Relaxed structures: amorphous Fe56Ti20Co14Nb10

A learned potential made each cell by melting and quenching, and DFT then relaxed it at 0 K.

A cell of the glass, with its volume free (14 Co, 56 Fe, 10 Nb and 20 Ti atoms), relaxed in r2SCAN:
100
Lattice="10.9992 0 0 0 10.9992 0 0 0 10.9992" pbc="T T T"
Ti 8.692 5.034 0.42
Ti 8.8 7.907 0.587
Fe 2.238 4.426 0.672
Fe 6.318 7.127 0.668
Fe 0.129 6.485 0.786
Nb 4.785 3.08 0.891
Fe 4.189 6.047 0.864
Fe 2.262 8.649 0.859
Fe 7.383 2.809 0.959
Fe 9.456 10.192 1.086
Fe 9.821 2.192 1.208
Fe 6.894 9.559 1.406
Nb 3.343 0.207 1.491
Ti 0.653 10.989 1.56
Fe 0.098 4.316 1.837
Fe 5.823 0.629 1.976
Co 6.552 5.075 1.996
Fe 2.057 2.511 2.067
Fe 10.996 8.55 2.097
Ti 4.515 8.633 2.332
Co 9.586 6.468 2.542
Ti 2.083 6.693 2.626
Fe 4.044 4.305 2.943
Nb 8.29 0.817 2.984
Fe 7.06 7.444 3.004
Fe 6.289 2.966 3.08
Co 8.777 9.081 3.14
Nb 8.853 3.889 3.237
Fe 4.926 6.451 3.163
Fe 4.07 1.828 3.296
Fe 1.937 9.274 3.456
Fe 0.172 2.319 3.579
Fe 1.718 4.541 3.583
Co 1.929 0.64 3.829
Fe 6.495 9.653 3.807
Co 4.055 10.44 3.964
Co 10.568 7.888 4.335
Fe 5.944 0.907 4.419
Fe 10.737 5.379 4.37
Nb 10.485 10.58 4.368
Fe 8.573 6.517 4.624
Ti 6.556 5.083 4.673
Fe 3.832 8.116 4.675
Co 2.591 2.878 4.753
Co 7.519 2.624 5.082
Fe 5.023 3.185 5.165
Nb 3.708 5.488 5.338
Co 5.948 7.373 5.42
Fe 9.709 2.012 5.457
Co 7.865 0.266 5.609
Nb 1.52 7.078 5.707
Ti 3.615 1.072 5.833
Ti 8.246 8.894 5.822
Fe 0.857 1.057 6
Fe 9.104 4.335 6.069
Ti 1.053 3.958 6.155
Nb 5.404 9.87 6.191
Fe 10.87 9.188 6.38
Nb 2.479 9.707 6.394
Fe 6.013 1.605 6.745
Ti 9.936 6.735 6.813
Fe 7.668 6.317 6.89
Fe 6.789 3.89 6.982
Fe 4.051 7.7 7.132
Fe 9.604 0.117 7.152
Ti 3.893 3.311 7.49
Fe 8.285 2.155 7.555
Ti 5.555 5.655 7.816
Fe 2.784 5.801 7.818
Co 6.577 8.208 7.785
Fe 2.104 1.602 8.008
Co 0.309 5.284 8.025
Ti 10.638 2.596 8.108
Fe 4.411 0.729 8.239
Fe 0.81 7.857 8.166
Ti 7.078 10.894 8.232
Ti 0.679 10.572 8.359
Fe 8.639 4.678 8.585
Co 4.807 9.531 8.709
Nb 9.185 8.975 8.776
Fe 1.844 3.864 9.02
Fe 2.756 8.485 9.232
Ti 6.156 2.663 9.253
Fe 7.596 6.785 9.415
Fe 10.08 6.604 9.587
Fe 4.898 7.121 9.598
Fe 4.036 4.647 9.78
Fe 10.046 0.34 9.961
Fe 3.395 2.242 9.994
Fe 8.945 2.662 10.023
Ti 2.684 10.783 9.987
Ti 1.882 6.39 10.114
Co 6.818 9.062 10.075
Fe 10.833 4.365 10.31
Fe 5.291 0.442 10.515
Fe 6.31 4.954 10.486
Fe 0.247 8.849 10.51
Ti 0.943 2.1 10.717
Ti 7.781 0.536 10.945
Fe 4.592 9.075 10.992

A cell of the glass, with its volume free (14 Co, 56 Fe, 10 Nb and 20 Ti atoms), relaxed in r2SCAN:
100
Lattice="10.9894 0 0 0 10.9894 0 0 0 10.9894" pbc="T T T"
Fe 4.604 1.713 0.136
Fe 0.278 0.583 0.195
Fe 7.701 9.69 0.236
Fe 5.982 7.7 0.466
Co 3.63 7.717 0.813
Fe 3.528 3.806 1.009
Fe 7.269 5.571 1.022
Co 1.056 7.281 0.972
Ti 10.084 9.097 1.044
Fe 8.996 0.886 1.145
Fe 9.925 5.805 1.098
Nb 2.048 9.667 1.278
Co 2.119 1.447 1.517
Fe 10.897 2.628 1.635
Fe 5.703 3.651 1.68
Nb 1.388 4.777 1.807
Co 4.034 10.949 1.831
Ti 6.555 1.182 1.875
Fe 4.84 6.044 1.868
Nb 8.399 3.583 1.963
Fe 6.456 9.874 2.283
Fe 0.086 0.184 2.47
Ti 7.3 7.683 2.603
Fe 4.03 2.097 2.717
Fe 4.486 8.742 2.801
Fe 8.775 10.214 2.884
Ti 2.675 7.001 3.134
Fe 0.032 6.824 3.152
Fe 8.831 5.985 3.289
Fe 6.533 5.117 3.395
Co 0.896 9.048 3.448
Fe 9.22 1.769 3.494
Co 10.454 4.151 3.485
Fe 3.926 4.436 3.578
Ti 1.256 2.33 3.766
Fe 2.389 0.001 3.907
Fe 6.196 2.642 3.977
Ti 4.992 0.119 4.212
Fe 1.52 5.007 4.29
Co 5.062 6.779 4.284
Co 8.215 4.026 4.644
Fe 10.566 0.147 4.683
Fe 6.345 8.821 4.679
Nb 9.584 8.545 4.774
Ti 7.775 0.12 4.991
Fe 3.588 2.408 5.02
Fe 1.198 7.199 5.384
Nb 3.477 8.721 5.377
Ti 10.16 5.644 5.473
Ti 7.431 6.58 5.483
Fe 3.363 5.823 5.716
Fe 1.118 9.647 5.726
Nb 10.063 2.581 5.814
Nb 5.679 4.432 5.875
Fe 1.215 1.201 6.198
Fe 7.601 2.345 6.182
Co 5.487 1.524 6.299
Ti 1.665 3.934 6.323
Fe 3.446 0.291 6.351
Co 5.545 9.987 6.519
Fe 7.887 8.876 6.638
Fe 5.175 7.351 6.813
Fe 8.334 4.521 7.063
Co 3.928 3.166 7.198
Co 10.729 8.132 7.196
Nb 9.932 10.63 7.166
Fe 10.961 5.699 7.753
Fe 8.818 6.906 7.826
Ti 2.429 7.227 7.768
Ti 7.078 0.213 7.859
Ti 1.839 10.218 7.974
Fe 4.328 5.318 8.118
Co 2.281 1.94 8.154
Fe 6.631 5.971 8.208
Fe 4.123 9.38 8.238
Fe 10.91 3.401 8.25
Ti 8.745 2.208 8.433
Ti 6.149 3.137 8.499
Fe 2.066 4.649 8.507
Fe 4.504 0.875 8.58
Fe 0.225 1.123 8.835
Ti 6.552 8.673 8.793
Fe 9.1 8.973 9.004
Fe 4.673 7.301 9.471
Fe 3.909 3.375 9.604
Nb 8.717 4.802 9.634
Ti 0.076 7.155 9.709
Fe 0.344 9.634 9.818
Fe 9.191 0.115 9.866
Co 2.487 8.534 9.903
Fe 2.601 0.32 10.173
Fe 6.786 0.789 10.25
Fe 0.3 4.823 10.362
Fe 5.615 5.057 10.414
Ti 1.603 2.789 10.454
Ti 2.843 5.82 10.461
Fe 9.84 2.624 10.561
Ti 8.259 7.29 10.558
Fe 7.151 3.007 10.783
Nb 4.924 9.95 10.831

A cell of the glass, with its volume free (14 Co, 56 Fe, 10 Nb and 20 Ti atoms), relaxed in r2SCAN:
100
Lattice="10.9874 0 0 0 10.9874 0 0 0 10.9874" pbc="T T T"
Fe 9.098 10.351 0.018
Co 10.149 7.68 0.103
Ti 7.195 8.344 0.118
Fe 0.45 9.707 0.21
Fe 2.896 0.239 0.303
Co 7.081 0.514 0.329
Fe 5.131 9.982 0.311
Fe 1.426 6.933 0.352
Co 5.104 3.521 0.583
Fe 3.622 5.205 0.634
Fe 10.586 5.344 0.751
Ti 2.817 2.673 0.943
Fe 4.334 7.534 0.915
Co 8.919 1.817 1.086
Fe 8.237 6.487 1.519
Co 4.901 1.091 1.557
Fe 0.246 3.161 1.589
Fe 6.717 2.418 1.914
Ti 5.948 5.399 1.893
Co 1.304 0.734 2.047
Fe 9.236 8.707 1.978
Ti 8.85 4.075 2.308
Nb 1.904 5.321 2.309
Ti 10.139 10.957 2.308
Ti 1.235 8.521 2.382
Nb 7.097 10.287 2.483
Fe 6.231 7.841 2.569
Nb 3.841 9.785 2.564
Fe 10.332 6.729 2.751
Co 3.237 1.093 3.235
Ti 4.35 3.364 3.293
Fe 3.538 7.206 3.254
Fe 1.77 2.83 3.446
Fe 10.49 2.063 3.643
Fe 5.497 0.842 3.848
Fe 0.043 4.599 3.841
Fe 7.624 5.82 3.772
Ti 8.099 1.579 3.869
Fe 6.72 3.627 4.047
Fe 8.185 8.269 4.048
Fe 5.1 5.679 4.222
Fe 10.679 8.661 4.448
Fe 5.249 8.882 4.432
Ti 1.194 0.181 4.498
Fe 1.228 6.764 4.615
Fe 9.331 10.55 4.738
Fe 2.5 4.735 4.985
Co 2.213 8.907 4.994
Fe 9.181 3.578 5.111
Ti 9.527 6.295 5.184
Fe 3.171 2.338 5.438
Ti 6.947 10.379 5.449
Fe 5.648 2.178 5.721
Fe 3.897 7.374 5.696
Ti 0.691 2.917 5.806
Nb 4.012 10.795 5.772
Nb 6.641 7.13 5.932
Fe 7.23 4.611 6.033
Fe 7.858 1.956 6.424
Co 8.85 8.536 6.382
Fe 10.086 1.179 6.501
Nb 4.619 4.559 6.507
Co 0.222 5.069 6.538
Ti 0.112 9.819 6.775
Fe 0.135 7.458 6.911
Fe 2.25 6.228 6.975
Ti 1.896 0.939 7.327
Fe 5.602 9.194 7.281
Co 8.451 10.575 7.41
Fe 8.911 6.346 7.525
Fe 6.111 0.624 7.616
Ti 2.885 8.775 7.638
Fe 4.151 2.089 7.654
Fe 2.27 3.839 7.813
Fe 4.837 6.731 7.839
Nb 9.063 3.886 7.899
Co 6.423 3.018 8.021
Fe 6.737 5.321 8.274
Fe 0.217 2.576 8.54
Co 7.06 7.731 8.551
Fe 4.052 10.677 8.812
Ti 9.419 8.551 8.95
Fe 10.367 10.958 8.903
Ti 0.18 5.676 9.003
Fe 0.914 8.214 9.125
Nb 8.457 1.473 9.29
Fe 4.542 4.12 9.282
Fe 6.831 10.14 9.33
Fe 1.634 10.523 9.252
Fe 2.556 1.989 9.492
Nb 3.038 6.393 9.493
Fe 4.928 8.374 9.545
Nb 5.26 1.533 10.034
Ti 8.557 6.026 10.024
Fe 5.776 6.097 10.313
Co 9.831 3.577 10.439
Ti 7.264 3.673 10.544
Fe 1.495 4.133 10.458
Fe 2.837 8.921 10.623
Ti 0.272 1.415 10.808

A cell of the glass, with its volume free (14 Co, 56 Fe, 10 Nb and 20 Ti atoms), relaxed in r2SCAN:
100
Lattice="10.9821 0 0 0 10.9821 0 0 0 10.9821" pbc="T T T"
Ti 1.736 4.259 0.035
Ti 8.657 4.241 0.091
Nb 1.381 1.27 0.237
Fe 2.42 9.676 0.485
Fe 5.508 7.002 0.609
Fe 8.451 10.843 0.633
Fe 8 6.654 0.77
Nb 3.031 7.079 0.933
Fe 3.923 0.611 1.015
Fe 9.753 1.765 0.997
Fe 10.965 10.176 1.141
Ti 7.203 8.965 1.26
Co 7.521 2.385 1.36
Co 5.006 2.641 1.491
Nb 10.379 6.289 1.647
Co 3.585 4.83 1.844
Ti 6.117 4.919 1.773
Fe 10.87 3.713 1.894
Co 4.838 9.616 2.041
Fe 9.502 8.637 2.269
Nb 2.531 2.681 2.449
Co 1.133 8.252 2.362
Ti 6.506 0.519 2.47
Fe 8.373 4.554 2.505
Fe 0.219 1.276 2.718
Ti 2.297 10.766 2.788
Fe 6.028 7.633 2.918
Fe 9.179 10.886 3.07
Ti 1.631 5.558 3.155
Fe 3.212 8.461 3.294
Fe 8.269 6.884 3.481
Fe 6.522 2.885 3.568
Fe 4.503 1.174 3.713
Nb 9.051 2.433 3.761
Fe 4.407 3.881 3.836
Ti 4.343 6.388 3.874
Co 7.375 9.531 3.935
Co 0.231 9.831 3.903
Fe 9.919 4.915 4.138
Fe 10.654 7.179 4.079
Fe 0.775 3.404 4.286
Fe 6.735 5.187 4.464
Ti 5.049 9.7 4.62
Fe 6.743 0.937 5.116
Ti 0.525 1.079 5.103
Fe 2.857 1.986 5.134
Ti 1.675 7.895 5.18
Fe 2.605 10.339 5.173
Nb 9.372 8.812 5.401
Fe 9.141 0.485 5.529
Ti 6.678 7.548 5.577
Co 5.122 2.8 5.741
Ti 2.813 4.605 5.7
Fe 0.527 5.568 5.868
Co 4.018 7.666 5.979
Fe 10.02 3.346 6.175
Nb 7.452 3.374 6.17
Fe 4.453 0.375 6.435
Fe 5.005 5.391 6.371
Ti 9.085 5.911 6.366
Fe 0.431 9.976 6.538
Fe 7.244 10.104 6.526
Co 1.363 3.074 6.722
Fe 2.052 0.696 7.191
Fe 2.43 6.558 7.301
Fe 2.692 9.26 7.266
Fe 3.716 2.448 7.537
Fe 8.298 1.229 7.599
Co 6.86 6.065 7.631
Fe 8.157 8.164 7.707
Nb 5.362 9.096 7.734
Ti 10.627 1.524 7.842
Ti 0.112 7.593 7.893
Co 9.505 10.069 7.878
Fe 0.271 4.622 8.19
Ti 6.036 1.364 8.254
Fe 5.504 3.997 8.303
Fe 8.414 3.803 8.513
Fe 2.989 4.429 8.549
Ti 4.579 6.617 8.894
Co 1.723 2.35 8.99
Fe 8.852 6.221 9.017
Nb 3.567 0.181 9.209
Ti 0.92 10.066 9.241
Fe 7.429 10.232 9.304
Co 2.833 8.447 9.394
Fe 1.96 6.258 9.627
Fe 6.883 7.794 9.698
Fe 9.921 0.312 9.914
Fe 8.179 1.798 9.968
Fe 10.61 3.064 10.031
Fe 6.692 5.431 9.964
Fe 3.916 2.509 10.202
Fe 10.703 5.692 10.299
Nb 9.411 8.532 10.287
Fe 6.289 3.145 10.436
Fe 4.373 4.811 10.628
Ti 4.916 9.194 10.597
Fe 6.049 0.642 10.875
Fe 0.749 7.978 10.911
